Relaxed surfaces of HfSc3Te4 (P-3m1)

Miller indices refer to the conventional cell with roughly a = 4.0 Å, c = 14.2 Å. A slab's termination, or an adsorbate's site, needn't be the most stable one. Unless it was free, the lattice is the bulk crystal's, which may come from another functional.

A (10-11) slab (8 Hf, 24 Sc and 32 Te atoms), relaxed in r2SCAN with the first 22 atoms held:
64
Lattice="4.0124 0 0 0 29.513 0 0 0 28.5086" pbc="T T F"
Te 0 0.645 12.423
Te 2.006 15.401 12.423
Sc 2.006 6.151 12.566
Sc 0 20.907 12.566
Te 0 11.657 12.708
Te 2.006 26.413 12.708
Sc 2.006 9.609 13.404
Sc 0 24.366 13.404
Te 0 7.609 14.111
Te 2.006 22.365 14.111
Hf 2.006 13.12 14.254
Hf 0 27.876 14.254
Te 2.006 3.875 14.398
Te 0 18.631 14.398
Sc 0 1.874 15.105
Sc 2.006 16.631 15.105
Te 0 14.583 15.801
Te 2.006 29.34 15.801
Sc 0 5.333 15.943
Sc 2.006 20.089 15.943
Te 2.006 10.839 16.085
Te 0 25.595 16.085
Te 2.006 6.118 7.366
Te 0 20.196 7.502
Te 2.006 2.069 7.882
Sc 0 4.113 8.176
Sc 2.006 18.269 8.535
Te 0 16.235 8.962
Sc 0 7.094 9.211
Te 2.006 12.632 9.178
Sc 2.006 21.48 9.182
Te 0 27.234 9.206
Hf 0 0.6 9.367
Sc 0 10.702 10.079
Sc 2.006 25.281 10.143
Te 0 23.173 10.588
Te 2.006 8.596 10.683
Hf 0 13.931 10.875
Sc 2.006 2.474 11.015
Te 0 4.758 10.956
Hf 2.006 28.598 11.015
Te 2.006 19.407 11.112
Sc 0 17.368 11.677
Sc 2.006 23.628 16.832
Te 0 21.589 17.396
Sc 0 9.009 17.493
Hf 0 12.398 17.493
Te 2.006 6.726 17.553
Hf 2.006 27.065 17.634
Te 0 2.888 17.825
Te 2.006 17.824 17.921
Sc 2.006 0.781 18.43
Sc 0 15.716 18.366
Hf 2.006 10.884 19.142
Sc 2.006 4.389 19.298
Te 2.006 13.762 19.303
Sc 0 19.516 19.327
Te 0 28.365 19.33
Te 2.006 24.761 19.547
Sc 0 22.727 19.973
Sc 2.006 7.371 20.332
Te 0 9.414 20.627
Te 2.006 20.8 21.007
Te 0 5.365 21.143

A (10-11) slab (4 Hf, 12 Sc and 16 Te atoms), relaxed in r2SCAN with the first 12 atoms held:
32
Lattice="4.0124 0 0 2.0062 14.7565 0 0 0 28.3651" pbc="T T F"
Sc 2.006 2.692 11.728
Te 4.012 0.645 12.423
Sc 2.006 6.151 12.566
Te 4.012 11.657 12.708
Sc 2.006 9.609 13.404
Te 4.012 7.609 14.111
Hf 2.006 13.12 14.254
Te 2.006 3.875 14.398
Sc 4.012 1.874 15.105
Te 4.012 14.583 15.801
Sc 4.012 5.333 15.943
Te 2.006 10.839 16.085
Te 2.006 6.167 7.353
Te 2.006 2.084 7.783
Sc 4.012 4.159 8.052
Te 2.006 12.738 9.146
Sc 4.012 7.098 9.227
Hf 4.012 0.884 9.523
Sc 4.012 10.725 10.04
Te 2.006 8.641 10.656
Te 4.012 4.768 10.927
Hf 4.012 13.891 11.019
Sc 4.012 8.869 16.827
Te 2.006 6.826 17.39
Hf 4.012 12.313 17.624
Te 4.012 3.003 17.927
Sc 2.006 0.83 18.405
Sc 2.006 4.734 19.299
Te 2.006 13.649 19.303
Te 4.012 10.006 19.541
Sc 2.006 7.967 19.965
Te 4.012 6.027 20.978

A (10-10) slab (4 Hf, 12 Sc and 16 Te atoms), relaxed in r2SCAN with the first 12 atoms held:
32
Lattice="4.0124 0 0 0 14.3415 0 0 0 27.7412" pbc="T T F"
Hf 0 0 12.133
Sc 0 3.612 12.133
Sc 0 7.171 12.133
Sc 0 10.729 12.133
Te 2.006 1.786 13.291
Te 2.006 8.952 13.291
Te 0 5.39 14.45
Te 0 12.555 14.45
Hf 2.006 0 15.608
Sc 2.006 3.612 15.608
Sc 2.006 7.171 15.608
Sc 2.006 10.729 15.608
Te 0 5.46 7.266
Te 0 12.843 7.707
Sc 2.006 3.838 8.66
Sc 2.006 7.043 8.693
Sc 2.006 11.002 8.876
Hf 2.006 14.326 9.301
Te 0 1.98 9.747
Te 0 8.98 9.679
Te 2.006 5.412 11.018
Te 2.006 12.464 11.273
Te 0 1.878 16.468
Te 0 8.929 16.724
Te 2.006 12.362 17.994
Te 2.006 5.362 18.062
Hf 0 0.015 18.44
Sc 0 3.34 18.865
Sc 0 7.298 19.048
Sc 0 10.503 19.082
Te 2.006 1.498 20.034
Te 2.006 8.882 20.476

A (10-12) slab (8 Hf, 24 Sc and 32 Te atoms), relaxed in r2SCAN with the first 28 atoms held:
64
Lattice="4.0124 0 0 0 31.8734 0 0 0 27.5082" pbc="T T F"
Te 2.006 2.325 11.935
Te 0 10.289 11.933
Te 2.006 18.262 11.935
Te 0 26.225 11.933
Sc 0 0.22 12.202
Sc 2.006 8.14 12.179
Sc 0 16.157 12.202
Sc 2.006 24.077 12.179
Te 0 6.035 12.446
Te 2.006 14.008 12.448
Te 0 21.972 12.446
Te 2.006 29.945 12.448
Sc 0 3.422 13.754
Hf 2.006 11.391 13.754
Sc 0 19.359 13.754
Hf 2.006 27.327 13.754
Te 0 0.809 15.062
Te 2.006 8.773 15.06
Te 0 16.746 15.062
Te 2.006 24.71 15.06
Sc 0 6.625 15.306
Sc 2.006 14.641 15.329
Sc 0 22.561 15.306
Sc 2.006 30.578 15.329
Te 2.006 4.52 15.573
Te 0 12.493 15.575
Te 2.006 20.457 15.573
Te 0 28.43 15.575
Te 2.006 8.388 8.097
Te 0 16.324 8.062
Te 0 20.309 8.615
Te 0 3.981 8.705
Te 2.006 12.394 8.652
Te 2.006 27.997 8.692
Sc 2.006 18.259 8.923
Sc 0 10.262 8.953
Sc 2.006 1.777 9.201
Te 2.006 23.81 9.238
Sc 0 25.869 9.166
Te 0 31.583 9.266
Sc 0 6.853 9.432
Hf 2.006 15.018 9.74
Sc 2.006 21.053 10.552
Hf 0 28.855 10.621
Sc 2.006 4.799 10.743
Hf 0 12.87 10.78
Hf 0 25.932 16.768
Hf 0 9.858 16.868
Sc 2.006 1.878 17.028
Sc 2.006 17.653 17.026
Hf 2.006 23.915 17.927
Te 0 7.174 18.219
Te 2.006 14.938 18.227
Sc 2.006 5.075 18.304
Te 2.006 30.984 18.292
Sc 0 12.782 18.391
Sc 2.006 20.895 18.446
Sc 0 28.921 18.353
Te 2.006 10.717 18.831
Te 2.006 26.74 18.81
Te 0 3.001 18.86
Te 0 18.731 18.898
Te 0 22.67 19.685
Sc 0 16.098 19.853

A (10-13) slab (8 Hf, 24 Sc and 32 Te atoms), relaxed in r2SCAN with the first 22 atoms held:
64
Lattice="4.0124 0 0 0 35.46 0 0 0 26.2431" pbc="T T F"
Te 0 12.88 11.134
Te 2.006 30.61 11.134
Sc 0 5.8 11.716
Sc 2.006 23.53 11.716
Te 2.006 16.451 12.298
Te 0 34.181 12.298
Sc 2.006 0.879 12.435
Sc 0 18.609 12.435
Te 0 2.998 12.543
Te 2.006 20.728 12.543
Hf 2.006 13.644 13.122
Hf 0 31.374 13.122
Te 2.006 6.56 13.7
Te 0 24.29 13.7
Sc 0 8.679 13.809
Sc 2.006 26.409 13.809
Te 2.006 10.837 13.945
Te 0 28.567 13.945
Sc 2.006 3.757 14.527
Sc 0 21.487 14.527
Te 0 14.407 15.109
Te 2.006 32.137 15.109
Te 2.006 10.849 7.942
Te 0 28.506 7.964
Te 2.006 1.545 8.082
Te 2.006 15.106 8.268
Sc 2.006 30.588 8.327
Te 0 32.817 8.255
Sc 0 12.933 8.353
Sc 2.006 8.165 9.005
Sc 0 25.773 9.011
Te 0 18.579 9.454
Te 0 22.858 9.515
Hf 0 0.008 9.599
Sc 0 3.089 9.612
Te 2.006 5.313 9.559
Sc 2.006 20.629 9.768
Hf 0 15.68 10.318
Hf 2.006 33.285 10.407
Te 0 8.682 10.925
Sc 2.006 10.791 10.935
Te 2.006 26.372 10.896
Sc 0 28.501 10.965
Te 2.006 0.875 15.318
Sc 2.006 16.516 15.278
Te 0 18.645 15.347
Sc 0 34.227 15.309
Hf 0 11.732 15.836
Hf 2.006 29.338 15.925
Sc 0 24.389 16.475
Sc 2.006 6.468 16.632
Hf 2.006 9.549 16.644
Te 0 4.245 16.684
Te 2.006 22.159 16.728
Te 2.006 26.439 16.789
Sc 0 1.393 17.238
Sc 2.006 19.245 17.232
Sc 0 14.429 17.916
Sc 2.006 32.084 17.89
Te 2.006 12.201 17.988
Te 0 29.911 17.975
Te 0 8.012 18.161
Te 2.006 16.512 18.279
Te 0 34.168 18.302
